Relaxed structures from a DFT study of interstitial Na at the coherent twin boundary on (111) in BAs (F-43m)

They can include metastable forms and reference structures, such as a clean host or a free molecule. Learned potentials proposed many of the starting structures, and made any amorphous part.

A guest at one site (As144B144Na, charge +1), relaxed in r2SCAN:
289
Lattice="10.1496 -5.8599 0 0 11.7198 0 0 0 33.1905" pbc="T T T"
As 5.075 -2.93 2.039
As 8.458 -2.93 2.04
As 0 0 2.04
As 3.383 0 2.04
As 6.767 0 2.04
As 1.692 2.93 2.041
As 5.075 2.93 2.04
As 8.458 2.93 2.039
As 0 5.86 2.04
As 3.383 5.86 2.04
As 6.766 5.86 2.04
As 1.692 8.79 2.04
B 6.767 -3.907 2.727
B 1.692 -0.976 2.729
B 5.075 -0.977 2.727
B 8.458 -0.977 2.729
B 0 1.953 2.729
B 3.383 1.953 2.729
B 6.767 1.953 2.727
B 1.692 4.883 2.729
B 5.075 4.883 2.729
B 8.458 4.883 2.727
B 0 7.813 2.727
B 3.384 7.813 2.727
As 6.766 -3.907 4.796
As 1.692 -0.977 4.798
As 5.075 -0.977 4.796
As 8.458 -0.977 4.798
As 0 1.953 4.798
As 3.383 1.953 4.798
As 6.767 1.953 4.796
As 1.692 4.883 4.798
As 5.075 4.883 4.798
As 8.458 4.883 4.796
As 0 7.813 4.796
As 3.383 7.813 4.796
B 8.457 -4.884 5.484
B 3.384 -1.954 5.484
B 6.766 -1.954 5.484
B 1.692 0.977 5.487
B 5.076 0.976 5.484
B 8.458 0.977 5.484
B 0 3.907 5.487
B 3.383 3.907 5.487
B 6.767 3.906 5.484
B 1.692 6.838 5.484
B 5.075 6.837 5.484
B 0 9.766 5.484
As 3.385 -1.954 7.552
As 6.765 -1.954 7.552
As 1.692 0.975 7.556
As 5.078 0.975 7.551
As 8.458 0.978 7.552
As -0.001 3.907 7.556
As 3.384 3.907 7.556
As 6.768 3.906 7.552
As 10.149 3.906 7.552
As 1.692 6.84 7.551
As 5.075 6.838 7.552
As 8.455 6.835 7.551
B 5.075 -2.93 8.246
B 8.455 -2.932 8.24
B 3.387 -0.002 8.24
B 6.77 -0.002 8.243
B 1.692 2.93 8.247
B 5.079 2.928 8.24
B 8.458 2.93 8.246
B 0 5.864 8.24
B 3.383 5.864 8.24
B 6.763 5.858 8.243
B 10.146 5.858 8.24
B 1.692 8.794 8.243
As 5.075 -2.93 10.34
As 8.448 -2.934 10.33
As 3.393 -0.007 10.33
As 6.773 -0.004 10.334
As 10.148 0.011 10.33
As 1.692 2.93 10.341
As 5.086 2.926 10.33
As 8.458 2.93 10.34
As 3.385 5.871 10.33
As 6.761 5.856 10.334
As 10.141 5.853 10.33
As 1.692 8.797 10.334
B 3.385 -1.955 11.04
B 6.764 -1.954 11.04
B 10.137 -1.946 11.006
B 1.692 0.962 11.006
B 5.084 0.971 11.027
B 8.457 0.979 11.04
B 3.396 3.914 11.006
B 6.769 3.906 11.04
B 10.148 3.905 11.04
B 1.692 6.847 11.027
B 5.076 6.839 11.04
B 8.449 6.831 11.027
As 3.392 -1.958 13.112
As 6.758 -1.959 13.112
As 10.076 -1.91 13.053
As 1.692 0.891 13.053
As 5.127 0.947 13.093
As 8.459 0.987 13.112
As 3.458 3.949 13.053
As 6.775 3.901 13.112
As 10.141 3.902 13.112
As 5.075 6.847 13.112
As 8.407 6.807 13.093
As 1.692 6.896 13.093
B 10.054 -3.962 13.772
B 5.078 -0.989 13.813
B 8.426 -0.958 13.811
B 3.479 1.898 13.772
B 6.779 1.956 13.813
B 10.141 1.962 13.813
B 5.108 4.902 13.811
B 8.455 4.871 13.813
B 1.692 4.994 13.772
B 3.392 7.822 13.813
B 6.755 7.816 13.813
B 1.692 10.705 13.811
Na 1.692 2.93 14.507
As 1.692 -0.977 15.889
As 5.086 -0.987 15.889
As 8.458 -0.976 15.889
As 6.781 1.949 15.889
As 10.146 1.968 15.889
As 5.076 4.883 15.889
As 8.447 4.873 15.889
As 3.387 7.828 15.889
As 6.752 7.809 15.889
As 10.073 -3.951 15.951
As 3.46 1.909 15.951
As 1.692 4.972 15.951
B 5.075 -2.93 16.586
B 8.423 -2.925 16.603
B 3.396 -0.033 16.603
B 6.769 -0.002 16.585
B 10.127 0.027 16.603
B 5.11 2.935 16.603
B 8.458 2.93 16.586
B 10.137 5.827 16.603
B 3.406 5.887 16.603
B 6.764 5.858 16.585
B 1.692 8.792 16.585
B 1.692 2.93 16.7
As 5.075 -2.93 18.661
As 8.449 -2.928 18.673
As 3.386 -0.01 18.673
As 6.767 0 18.66
As 10.143 0.007 18.673
As 1.692 2.93 18.723
As 5.085 2.932 18.673
As 8.458 2.93 18.661
As 3.39 5.867 18.673
As 6.766 5.86 18.66
As 10.147 5.85 18.673
As 1.692 8.79 18.66
B 6.761 -1.95 19.357
B 10.138 -1.947 19.364
B 1.692 0.963 19.364
B 5.077 0.975 19.353
B 8.453 0.98 19.357
B 3.395 3.913 19.364
B 6.772 3.91 19.357
B 1.692 6.839 19.353
B 5.08 6.84 19.357
B 8.456 6.835 19.353
B 0 9.76 19.357
B 3.383 9.76 19.357
As 8.457 -4.884 21.424
As 6.764 -1.952 21.426
As 10.145 -1.95 21.432
As 1.692 0.97 21.432
As 5.076 0.976 21.424
As 8.456 0.978 21.426
As 3.389 3.91 21.432
As 6.769 3.908 21.426
As 1.692 6.838 21.424
As 5.078 6.838 21.426
As 0 9.763 21.426
As 3.383 9.763 21.426
B 6.767 -3.905 22.113
B 10.148 -3.907 22.112
B 5.073 -0.977 22.113
B 8.454 -0.974 22.115
B 3.385 1.952 22.112
B 6.766 1.954 22.113
B 1.692 4.885 22.112
B 5.079 4.886 22.115
B 8.46 4.883 22.113
B -0.001 7.812 22.113
B 3.384 7.812 22.113
B 1.692 10.738 22.115
As 6.767 -3.906 24.181
As 5.074 -0.976 24.181
As 8.457 -0.976 24.183
As 0 1.953 24.181
As 3.384 1.953 24.181
As 6.766 1.954 24.181
As 1.692 4.884 24.181
As 5.077 4.884 24.183
As 8.459 4.883 24.181
As 0 7.812 24.181
As 3.384 7.812 24.181
As 1.692 10.741 24.183
B 5.075 -2.93 24.869
B 8.458 -2.93 24.869
B 0 -0.001 24.869
B 3.383 -0.001 24.869
B 6.765 0.001 24.87
B 1.692 2.93 24.868
B 5.075 2.93 24.869
B 8.458 2.93 24.869
B 0 5.86 24.869
B 3.384 5.86 24.869
B 6.768 5.86 24.87
B 1.692 8.788 24.87
As 5.075 -2.93 26.96
As 8.458 -2.93 26.96
As 0 0 26.96
As 3.383 0 26.96
As 6.766 0 26.96
As 1.692 2.93 26.959
As 5.075 2.93 26.96
As 8.458 2.93 26.96
As 0 5.86 26.96
As 3.383 5.86 26.96
As 6.767 5.86 26.96
As 1.692 8.789 26.96
B 6.767 -3.906 27.652
B 1.692 -0.977 27.652
B 5.075 -0.977 27.652
B 8.458 -0.977 27.652
B 0 1.953 27.652
B 3.383 1.953 27.652
B 6.767 1.953 27.652
B 1.692 4.883 27.652
B 5.075 4.883 27.652
B 8.458 4.883 27.652
B 0 7.813 27.652
B 3.384 7.813 27.652
As 6.766 -3.907 29.718
As 1.692 -0.977 29.718
As 5.075 -0.977 29.718
As 8.458 -0.977 29.718
As 0 1.953 29.718
As 3.383 1.953 29.718
As 6.766 1.953 29.718
As 1.692 4.883 29.718
As 5.075 4.883 29.718
As 8.458 4.883 29.718
As 0 7.813 29.718
As 3.383 7.813 29.718
B 8.458 -4.883 30.405
B 3.383 -1.953 30.405
B 6.767 -1.953 30.405
B 1.692 0.977 30.405
B 5.075 0.977 30.405
B 8.458 0.977 30.405
B 0 3.907 30.405
B 3.383 3.907 30.405
B 6.767 3.907 30.405
B 1.692 6.836 30.405
B 5.075 6.836 30.405
B 0 9.766 30.405
As 8.458 -4.883 32.474
As 3.383 -1.953 32.474
As 6.767 -1.953 32.474
As 1.692 0.977 32.474
As 5.075 0.976 32.474
As 8.458 0.976 32.474
As 0 3.906 32.474
As 3.383 3.906 32.474
As 6.766 3.906 32.474
As 1.692 6.836 32.474
As 5.075 6.836 32.474
As 0 9.766 32.474
B 5.075 -2.93 33.161
B 8.458 -2.93 33.162
B 0 0 33.162
B 3.383 0 33.162
B 6.767 0 33.162
B 1.692 2.93 33.162
B 5.075 2.93 33.162
B 8.458 2.93 33.161
B 0 5.86 33.162
B 3.383 5.86 33.162
B 6.767 5.86 33.162
B 1.692 8.79 33.162

A guest at one site (As144B144Na, charge +1), relaxed in r2SCAN:
289
Lattice="10.1496 -5.8599 0 0 11.7198 0 0 0 33.1905" pbc="T T T"
As 8.455 -2.932 2.036
As 0.003 0.002 2.03
As 3.378 -0.013 2.026
As 6.765 -0.013 2.026
As 10.14 0.002 2.03
As 1.678 2.932 2.026
As 5.072 2.928 2.037
As 8.465 2.932 2.026
As 3.371 5.865 2.026
As 6.772 5.865 2.026
As 1.688 8.788 2.037
As 5.072 8.781 2.03
B 6.765 -3.907 2.731
B 10.144 -3.908 2.731
B 5.072 -0.989 2.717
B 8.456 -0.981 2.731
B 3.368 1.944 2.696
B 6.776 1.944 2.696
B 1.679 4.887 2.717
B 5.072 4.896 2.696
B 8.464 4.887 2.717
B -0.001 7.812 2.731
B 3.379 7.813 2.731
B 1.688 10.739 2.731
As 3.306 1.909 4.748
As 6.837 1.909 4.748
As 5.071 4.967 4.748
As 6.772 -3.904 4.807
As 10.138 -3.903 4.807
As 5.072 -1.038 4.787
As 8.454 -0.988 4.807
As 1.637 4.911 4.787
As 8.506 4.911 4.787
As 0.005 7.817 4.807
As 3.371 7.816 4.807
As 1.689 10.731 4.807
B 8.458 -4.873 5.508
B 6.772 -1.964 5.508
B 10.134 -1.958 5.508
B 5.072 0.865 5.466
B 1.656 0.956 5.507
B 8.487 0.956 5.507
B 3.285 3.96 5.466
B 6.859 3.96 5.466
B 1.685 6.847 5.508
B 5.072 6.872 5.507
B 0.009 9.762 5.508
B 3.371 9.756 5.508
Na 5.071 2.928 6.203
As 8.466 -4.874 7.583
As 6.767 -1.97 7.583
As 10.131 -1.951 7.583
As 5.072 0.885 7.643
As 1.688 0.975 7.583
As 8.455 0.975 7.583
As 3.302 3.95 7.643
As 6.841 3.95 7.643
As 1.677 6.845 7.583
As 5.072 6.835 7.583
As 3.376 9.749 7.583
As 0.012 9.769 7.583
B 8.455 -2.932 8.28
B 0 0 8.28
B 3.359 -0.03 8.298
B 6.785 -0.03 8.298
B 10.144 0 8.28
B 1.653 2.924 8.298
B 8.49 2.924 8.297
B 3.366 5.891 8.298
B 6.777 5.891 8.298
B 1.689 8.788 8.28
B 5.072 8.785 8.28
B 5.072 2.928 8.398
As 8.455 -2.932 10.376
As 3.373 -0.008 10.389
As 6.771 -0.008 10.389
As 10.148 -0.002 10.376
As 1.68 2.925 10.389
As 5.072 2.928 10.437
As 8.464 2.925 10.389
As 3.378 5.868 10.389
As 6.765 5.868 10.389
As 10.145 5.858 10.376
As 1.689 8.788 10.376
As 5.072 8.79 10.376
B 8.458 -4.882 11.076
B 6.764 -1.959 11.076
B 10.142 -1.954 11.076
B 1.684 0.972 11.078
B 5.072 0.963 11.084
B 8.46 0.972 11.078
B 3.37 3.911 11.084
B 6.774 3.911 11.084
B 1.685 6.838 11.076
B 5.072 6.84 11.078
B 0.001 9.766 11.076
B 3.379 9.76 11.076
As 8.457 -4.883 13.143
As 6.764 -1.957 13.143
As 10.145 -1.954 13.143
As 1.687 0.974 13.144
As 5.072 0.969 13.15
As 8.457 0.974 13.144
As 3.375 3.908 13.15
As 6.769 3.908 13.15
As 1.687 6.836 13.143
As 5.072 6.837 13.144
As 0 9.766 13.143
As 3.38 9.763 13.143
B 10.147 -3.907 13.831
B 5.072 -0.983 13.832
B 8.454 -0.979 13.831
B 3.379 1.951 13.83
B 6.765 1.951 13.83
B 10.147 1.953 13.831
B 1.685 4.884 13.832
B 5.072 4.883 13.83
B 8.459 4.884 13.832
B 3.379 7.811 13.831
B 6.765 7.811 13.831
B 1.69 10.741 13.831
As 10.147 -3.907 15.9
As 5.072 -0.98 15.901
As 8.455 -0.978 15.9
As 3.38 1.952 15.9
As 6.764 1.952 15.9
As 10.147 1.952 15.9
As 1.687 4.883 15.901
As 5.072 4.882 15.9
As 8.457 4.883 15.901
As 3.38 7.811 15.9
As 6.764 7.811 15.9
As 1.69 10.742 15.9
B 8.455 -2.931 16.587
B 3.381 -0.002 16.587
B 6.763 -0.002 16.587
B 10.146 -0.001 16.588
B 1.689 2.929 16.587
B 5.072 2.928 16.586
B 8.456 2.929 16.587
B 3.38 5.858 16.587
B 6.764 5.858 16.587
B 10.148 5.859 16.588
B 1.689 8.788 16.587
B 5.072 8.787 16.588
As 8.455 -2.931 18.657
As 3.381 -0.001 18.656
As 6.764 -0.001 18.656
As 10.147 -0.001 18.657
As 1.689 2.929 18.656
As 5.072 2.929 18.656
As 8.455 2.929 18.656
As 3.381 5.858 18.656
As 6.764 5.858 18.656
As 10.148 5.859 18.657
As 1.689 8.788 18.657
As 5.072 8.788 18.657
B 6.764 -1.955 19.343
B 10.147 -1.955 19.344
B 1.689 0.975 19.344
B 5.072 0.975 19.343
B 8.455 0.975 19.344
B 3.38 3.905 19.343
B 6.764 3.905 19.343
B 10.147 3.905 19.344
B 1.689 6.835 19.343
B 5.072 6.835 19.344
B 8.455 6.835 19.343
B 3.38 9.765 19.343
As 6.764 -1.955 21.413
As 10.147 -1.955 21.413
As 1.689 0.975 21.413
As 5.072 0.975 21.413
As 8.455 0.975 21.413
As 3.381 3.905 21.412
As 6.764 3.905 21.412
As 10.147 3.905 21.413
As 1.689 6.835 21.413
As 5.072 6.835 21.413
As 8.455 6.835 21.413
As 3.381 9.765 21.413
B 10.147 -3.908 22.1
B 5.072 -0.978 22.1
B 8.455 -0.978 22.1
B 3.381 1.952 22.1
B 6.764 1.952 22.1
B 10.147 1.952 22.1
B 1.689 4.882 22.1
B 5.072 4.882 22.1
B 8.455 4.882 22.1
B 3.38 7.812 22.1
B 6.764 7.812 22.1
B 1.689 10.742 22.1
As 10.147 -3.908 24.168
As 5.072 -0.978 24.167
As 8.456 -0.978 24.167
As 3.381 1.952 24.167
As 6.764 1.952 24.167
As 10.147 1.952 24.168
As 1.689 4.882 24.167
As 5.072 4.882 24.167
As 8.456 4.882 24.167
As 3.381 7.812 24.167
As 6.764 7.812 24.168
As 1.689 10.742 24.168
B 8.455 -2.931 24.856
B 3.381 -0.001 24.856
B 6.764 -0.001 24.856
B 10.147 -0.001 24.856
B 1.689 2.929 24.856
B 5.072 2.928 24.856
B 8.455 2.929 24.856
B 3.381 5.858 24.856
B 6.764 5.858 24.856
B 10.147 5.858 24.856
B 1.689 8.788 24.856
B 5.072 8.788 24.856
As 8.455 -2.931 26.947
As 3.381 -0.001 26.947
As 6.763 -0.001 26.947
As 10.147 -0.002 26.947
As 1.689 2.929 26.947
As 5.072 2.928 26.947
As 8.455 2.929 26.947
As 3.38 5.858 26.947
As 6.764 5.858 26.947
As 10.147 5.858 26.947
As 1.689 8.788 26.947
As 5.072 8.788 26.947
B 10.147 -3.908 27.64
B 5.072 -0.978 27.641
B 8.455 -0.978 27.64
B 3.381 1.952 27.641
B 6.763 1.952 27.641
B 10.147 1.952 27.64
B 1.689 4.882 27.641
B 5.072 4.882 27.641
B 8.455 4.882 27.641
B 3.38 7.811 27.64
B 6.764 7.811 27.64
B 1.689 10.742 27.64
As 10.147 -3.908 29.705
As 5.072 -0.979 29.707
As 8.454 -0.978 29.705
As 3.381 1.952 29.706
As 6.763 1.952 29.706
As 10.146 1.952 29.705
As 1.688 4.882 29.707
As 5.072 4.881 29.706
As 8.455 4.882 29.707
As 3.38 7.811 29.705
As 6.764 7.811 29.705
As 1.689 10.742 29.705
B 6.764 -1.956 30.394
B 10.146 -1.954 30.394
B 1.689 0.975 30.393
B 5.072 0.975 30.395
B 8.455 0.975 30.393
B 3.381 3.905 30.395
B 6.763 3.905 30.395
B 10.148 3.906 30.394
B 1.688 6.836 30.394
B 5.072 6.834 30.393
B 8.456 6.836 30.394
B 3.38 9.764 30.394
As 8.458 -4.883 32.462
As 6.763 -1.958 32.462
As 10.144 -1.953 32.462
As 1.689 0.975 32.461
As 5.072 0.974 32.465
As 8.454 0.975 32.461
As 3.379 3.906 32.465
As 6.764 3.906 32.465
As 1.686 6.836 32.462
As 5.072 6.834 32.461
As 0 9.766 32.462
As 3.38 9.761 32.462
B 3.38 -0.006 33.149
B 6.764 -0.006 33.149
B 1.685 2.93 33.149
B 8.459 2.93 33.149
B 3.377 5.861 33.149
B 6.767 5.861 33.149
B 8.455 -2.932 33.155
B 0 0 33.152
B 10.144 0 33.152
B 5.072 2.928 33.156
B 1.689 8.788 33.155
B 5.072 8.785 33.152

A guest at one site (As144B144Na, charge +1), relaxed in r2SCAN:
289
Lattice="10.1496 -5.8599 0 0 11.7198 0 0 0 33.1905" pbc="T T T"
As 5.078 -2.929 2.039
As 8.461 -2.928 2.039
As 0.004 0.002 2.039
As 3.386 0.002 2.041
As 6.769 0.002 2.039
As 1.695 2.932 2.041
As 5.078 2.932 2.041
As 8.461 2.932 2.039
As 0.003 5.862 2.039
As 3.386 5.861 2.039
As 6.77 5.862 2.039
As 1.695 8.791 2.039
B 6.77 -3.905 2.727
B 1.695 -0.975 2.728
B 5.078 -0.975 2.728
B 8.46 -0.974 2.726
B 0.003 1.955 2.728
B 3.386 1.955 2.731
B 6.77 1.955 2.728
B 1.695 4.885 2.728
B 5.078 4.885 2.728
B 8.463 4.886 2.726
B 0.003 7.815 2.727
B 3.386 7.813 2.726
As 6.769 -3.905 4.796
As 1.694 -0.977 4.797
As 5.078 -0.977 4.797
As 8.458 -0.973 4.794
As 0.001 1.956 4.797
As 3.386 1.955 4.801
As 6.771 1.956 4.797
As 1.693 4.886 4.797
As 5.079 4.886 4.797
As 8.464 4.887 4.794
As 0.003 7.815 4.796
As 3.386 7.812 4.794
B 8.46 -4.881 5.486
B 6.77 -1.953 5.486
B 10.148 -1.949 5.481
B 1.693 0.977 5.487
B 5.08 0.977 5.487
B 8.463 0.979 5.486
B 3.386 3.911 5.487
B 6.775 3.911 5.481
B 1.693 6.839 5.486
B 5.079 6.839 5.486
B 0.003 9.767 5.486
B 3.386 9.763 5.481
As 10.142 -1.945 7.546
As 6.78 3.915 7.546
As 3.386 9.756 7.546
As 8.457 -4.88 7.555
As 6.77 -1.956 7.555
As 1.688 0.974 7.555
As 5.085 0.974 7.555
As 8.465 0.98 7.555
As 3.386 3.916 7.555
As 1.692 6.841 7.555
As 5.081 6.841 7.555
As 0.002 9.764 7.555
B 3.386 -0.012 8.22
B 6.78 -0.004 8.244
B 1.683 2.938 8.22
B 5.09 2.938 8.22
B 3.386 5.874 8.244
B 10.142 5.856 8.244
B 5.08 -2.929 8.254
B 8.46 -2.93 8.254
B 8.462 2.93 8.254
B 0.004 5.863 8.254
B 6.769 5.863 8.254
B 1.693 8.791 8.254
As 3.387 -0.084 10.293
As 6.823 -0.029 10.335
As 1.621 2.975 10.293
As 5.153 2.975 10.293
As 10.1 5.831 10.335
As 3.387 5.923 10.335
As 5.087 -2.933 10.352
As 8.453 -2.934 10.352
As 8.47 2.926 10.352
As 0.004 5.872 10.352
As 6.769 5.872 10.352
As 1.686 8.787 10.352
B 1.597 0.922 11.02
B 5.177 0.922 11.02
B 3.386 4.022 11.02
B 8.449 -4.878 11.059
B 6.773 -1.964 11.059
B 10.12 -1.933 11.057
B 8.474 0.982 11.059
B 6.802 3.927 11.057
B 1.685 6.848 11.059
B 5.087 6.848 11.059
B 3.386 9.73 11.057
B 0 9.756 11.059
Na 3.386 1.955 11.746
As 3.387 -1.952 13.131
As 6.781 -1.962 13.132
As 8.477 0.974 13.132
As 0.003 3.909 13.131
As 6.77 3.909 13.131
As 10.142 3.897 13.132
As 8.446 6.834 13.132
As 1.691 6.853 13.132
As 5.082 6.854 13.132
As 1.618 0.934 13.193
As 5.155 0.934 13.193
As 3.387 3.997 13.193
B 6.77 -3.905 13.829
B 10.118 -3.899 13.845
B 5.091 -1.008 13.845
B 8.464 -0.976 13.828
B 6.805 1.961 13.845
B 1.672 4.913 13.845
B 5.101 4.913 13.845
B 8.459 4.883 13.828
B 0.003 7.815 13.829
B 3.386 7.818 13.828
B 1.682 10.711 13.845
B 3.386 1.955 13.941
As 6.77 -3.905 15.904
As 10.143 -3.902 15.915
As 5.081 -0.985 15.915
As 8.462 -0.975 15.902
As 6.779 1.958 15.915
As 1.688 4.892 15.915
As 5.085 4.892 15.915
As 8.461 4.885 15.902
As 0.003 7.815 15.904
As 3.386 7.815 15.902
As 1.692 10.735 15.915
As 3.386 1.955 15.964
B 8.456 -2.925 16.599
B 0.001 0 16.595
B 3.386 -0.011 16.606
B 6.772 0 16.595
B 10.147 0.005 16.599
B 1.683 2.938 16.606
B 5.089 2.938 16.606
B 8.467 2.935 16.599
B 3.386 5.864 16.595
B 6.775 5.865 16.599
B 1.695 8.785 16.599
B 5.078 8.785 16.599
As 5.078 -2.931 18.669
As 8.459 -2.927 18.669
As 0.002 0.001 18.666
As 3.386 -0.004 18.674
As 6.771 0.001 18.666
As 1.69 2.935 18.674
As 5.083 2.935 18.674
As 8.464 2.933 18.669
As 0.001 5.863 18.669
As 3.386 5.863 18.666
As 6.772 5.863 18.669
As 1.695 8.789 18.669
B 8.462 -4.88 19.355
B 6.768 -1.952 19.355
B 10.148 -1.949 19.358
B 1.693 0.978 19.354
B 5.079 0.978 19.354
B 8.46 0.98 19.355
B 3.386 3.91 19.354
B 6.774 3.911 19.358
B 1.694 6.837 19.355
B 5.079 6.837 19.355
B 0.004 9.768 19.355
B 3.386 9.763 19.358
As 8.462 -4.881 21.425
As 3.386 -1.953 21.426
As 6.769 -1.951 21.425
As 1.694 0.978 21.425
As 5.078 0.978 21.425
As 8.461 0.979 21.425
As 0.001 3.909 21.426
As 3.386 3.909 21.425
As 6.771 3.909 21.426
As 1.695 6.838 21.425
As 5.078 6.838 21.425
As 0.004 9.768 21.425
B 6.769 -3.905 22.111
B 1.695 -0.975 22.112
B 5.077 -0.975 22.112
B 8.46 -0.974 22.112
B 0.003 1.955 22.112
B 3.386 1.955 22.11
B 6.769 1.955 22.112
B 1.694 4.885 22.112
B 5.078 4.885 22.112
B 8.462 4.886 22.112
B 0.003 7.815 22.111
B 3.386 7.814 22.112
As 6.77 -3.905 24.179
As 1.695 -0.975 24.18
As 5.078 -0.975 24.18
As 8.461 -0.975 24.18
As 0.003 1.955 24.18
As 3.386 1.955 24.179
As 6.769 1.955 24.18
As 1.695 4.885 24.18
As 5.078 4.885 24.18
As 8.462 4.885 24.18
As 0.003 7.815 24.179
As 3.386 7.814 24.18
B 5.078 -2.928 24.868
B 8.461 -2.928 24.868
B 0.003 0.002 24.868
B 3.386 0.002 24.868
B 6.769 0.002 24.868
B 1.695 2.932 24.868
B 5.078 2.932 24.868
B 8.461 2.932 24.868
B 0.003 5.862 24.868
B 3.386 5.861 24.868
B 6.769 5.862 24.868
B 1.695 8.791 24.868
As 5.078 -2.928 26.958
As 8.461 -2.928 26.958
As 0.003 0.002 26.959
As 3.386 0.002 26.958
As 6.769 0.002 26.959
As 1.695 2.932 26.958
As 5.078 2.932 26.958
As 8.461 2.932 26.958
As 0.003 5.862 26.958
As 3.386 5.861 26.959
As 6.769 5.862 26.958
As 1.695 8.791 26.958
B 6.77 -3.905 27.651
B 1.695 -0.975 27.651
B 5.078 -0.975 27.651
B 8.461 -0.975 27.651
B 0.003 1.955 27.651
B 3.386 1.955 27.651
B 6.769 1.955 27.651
B 1.695 4.885 27.651
B 5.078 4.885 27.651
B 8.461 4.885 27.651
B 0.003 7.815 27.651
B 3.386 7.815 27.651
As 6.769 -3.905 29.717
As 1.695 -0.975 29.717
As 5.078 -0.975 29.717
As 8.461 -0.975 29.717
As 0.003 1.955 29.717
As 3.386 1.955 29.717
As 6.769 1.955 29.717
As 1.695 4.885 29.717
As 5.078 4.885 29.717
As 8.461 4.885 29.717
As 0.003 7.815 29.717
As 3.386 7.815 29.717
B 8.461 -4.882 30.404
B 3.386 -1.951 30.404
B 6.769 -1.952 30.404
B 1.695 0.978 30.404
B 5.078 0.978 30.404
B 8.461 0.978 30.404
B 0.003 3.908 30.404
B 3.386 3.908 30.404
B 6.769 3.908 30.404
B 1.695 6.838 30.404
B 5.078 6.838 30.404
B 0.003 9.768 30.404
As 8.461 -4.882 32.473
As 3.386 -1.952 32.473
As 6.769 -1.952 32.473
As 1.695 0.978 32.473
As 5.077 0.978 32.473
As 8.461 0.978 32.473
As 0.003 3.908 32.473
As 3.386 3.908 32.473
As 6.769 3.908 32.473
As 1.695 6.838 32.473
As 5.078 6.838 32.473
As 0.003 9.768 32.473
B 5.078 -2.928 33.161
B 8.461 -2.928 33.161
B 0.003 0.002 33.161
B 3.386 0.002 33.162
B 6.769 0.002 33.161
B 1.695 2.932 33.162
B 5.078 2.932 33.162
B 8.461 2.932 33.161
B 0.003 5.862 33.161
B 3.386 5.861 33.161
B 6.77 5.862 33.161
B 1.695 8.792 33.161
